Relaxed structures from a DFT study of H2O2 adsorbed on Cu(111)

They can include metastable forms and reference structures, such as a clean host or a free molecule. Learned potentials proposed many of the starting structures, and made any amorphous part.

A slab (Cu64H2O2), relaxed in rev-vdW-DF2 with the first 32 atoms held:
68
Lattice="10.2041 0 0 -5.102 8.837 0 0 0 22.5" pbc="T T F"
Cu 1.276 0.736 6
Cu 3.826 0.736 6
Cu 6.378 0.736 6
Cu 8.929 0.736 6
Cu 0 2.946 6
Cu 2.551 2.946 6
Cu 5.102 2.946 6
Cu 7.653 2.946 6
Cu -1.276 5.155 6
Cu 1.275 5.155 6
Cu 3.826 5.155 6
Cu 6.378 5.155 6
Cu -2.551 7.364 6
Cu 0 7.364 6
Cu 2.551 7.364 6
Cu 5.102 7.364 6
Cu 0 0 8.083
Cu 2.551 0 8.083
Cu 5.102 0 8.083
Cu 7.653 0 8.083
Cu -1.276 2.209 8.083
Cu 1.275 2.209 8.083
Cu 3.826 2.209 8.083
Cu 6.378 2.209 8.083
Cu -2.551 4.418 8.083
Cu 0 4.418 8.083
Cu 2.551 4.418 8.083
Cu 5.102 4.418 8.083
Cu -3.827 6.628 8.083
Cu -1.276 6.628 8.083
Cu 1.276 6.628 8.083
Cu 3.826 6.628 8.083
Cu 2.518 1.491 10.148
Cu 5.069 1.492 10.149
Cu 7.619 1.491 10.143
Cu 3.794 3.702 10.145
Cu 6.344 3.703 10.142
Cu -2.587 5.911 10.14
Cu -0.033 5.912 10.141
Cu 2.521 5.912 10.144
Cu 5.069 5.911 10.149
Cu -3.86 8.119 10.146
Cu -1.308 8.119 10.15
Cu 3.793 8.117 10.144
Cu -0.034 1.503 10.168
Cu -1.299 3.696 10.163
Cu 1.232 3.696 10.168
Cu 1.242 8.12 10.152
Cu 1.243 0.745 12.199
Cu 8.876 0.746 12.193
Cu 3.791 0.756 12.208
Cu 6.336 0.758 12.213
Cu 2.529 2.968 12.196
Cu 5.064 2.969 12.21
Cu 7.597 2.965 12.192
Cu -1.321 5.197 12.188
Cu 1.238 5.196 12.191
Cu 3.787 5.179 12.207
Cu 6.339 5.178 12.206
Cu -2.592 7.386 12.211
Cu -0.041 7.387 12.217
Cu 2.511 7.387 12.213
Cu 5.062 7.385 12.209
Cu -0.039 2.965 12.288
O -0.065 2.882 14.518
H -0.113 4.801 14.451
H -0.967 2.571 14.753
O -0.018 4.181 15.22

A slab (Cu64H2O2), relaxed in rev-vdW-DF2 with the first 32 atoms held:
68
Lattice="10.2041 0 0 -5.102 8.837 0 0 0 22.5" pbc="T T F"
Cu 1.276 0.736 6
Cu 3.826 0.736 6
Cu 6.378 0.736 6
Cu 8.929 0.736 6
Cu 0 2.946 6
Cu 2.551 2.946 6
Cu 5.102 2.946 6
Cu 7.653 2.946 6
Cu -1.276 5.155 6
Cu 1.275 5.155 6
Cu 3.826 5.155 6
Cu 6.378 5.155 6
Cu -2.551 7.364 6
Cu 0 7.364 6
Cu 2.551 7.364 6
Cu 5.102 7.364 6
Cu 0 0 8.083
Cu 2.551 0 8.083
Cu 5.102 0 8.083
Cu 7.653 0 8.083
Cu -1.276 2.209 8.083
Cu 1.275 2.209 8.083
Cu 3.826 2.209 8.083
Cu 6.378 2.209 8.083
Cu -2.551 4.418 8.083
Cu 0 4.418 8.083
Cu 2.551 4.418 8.083
Cu 5.102 4.418 8.083
Cu -3.827 6.628 8.083
Cu -1.276 6.628 8.083
Cu 1.276 6.628 8.083
Cu 3.826 6.628 8.083
Cu -0.036 1.492 10.141
Cu 2.518 1.494 10.14
Cu 5.072 1.494 10.143
Cu 7.62 1.493 10.149
Cu -1.309 3.701 10.146
Cu 1.243 3.7 10.15
Cu 6.345 3.699 10.144
Cu -0.033 5.91 10.148
Cu 2.519 5.911 10.149
Cu 5.068 5.91 10.143
Cu 1.243 8.121 10.145
Cu 3.793 8.122 10.142
Cu 3.793 3.701 10.152
Cu -2.585 5.923 10.169
Cu -3.85 8.114 10.163
Cu -1.319 8.114 10.168
Cu 1.231 0.779 12.189
Cu 3.79 0.778 12.188
Cu 6.339 0.761 12.207
Cu 8.89 0.759 12.206
Cu -0.041 2.968 12.211
Cu 2.51 2.968 12.217
Cu 5.062 2.97 12.213
Cu 7.613 2.967 12.209
Cu -1.308 5.165 12.2
Cu 1.24 5.175 12.208
Cu 3.785 5.177 12.213
Cu 6.325 5.166 12.194
Cu -0.022 7.387 12.196
Cu 2.513 7.388 12.21
Cu 5.045 7.384 12.191
Cu -2.59 7.385 12.288
H 2.507 0.403 14.444
O -2.626 7.321 14.517
H -3.543 7.055 14.754
O -2.515 8.618 15.213
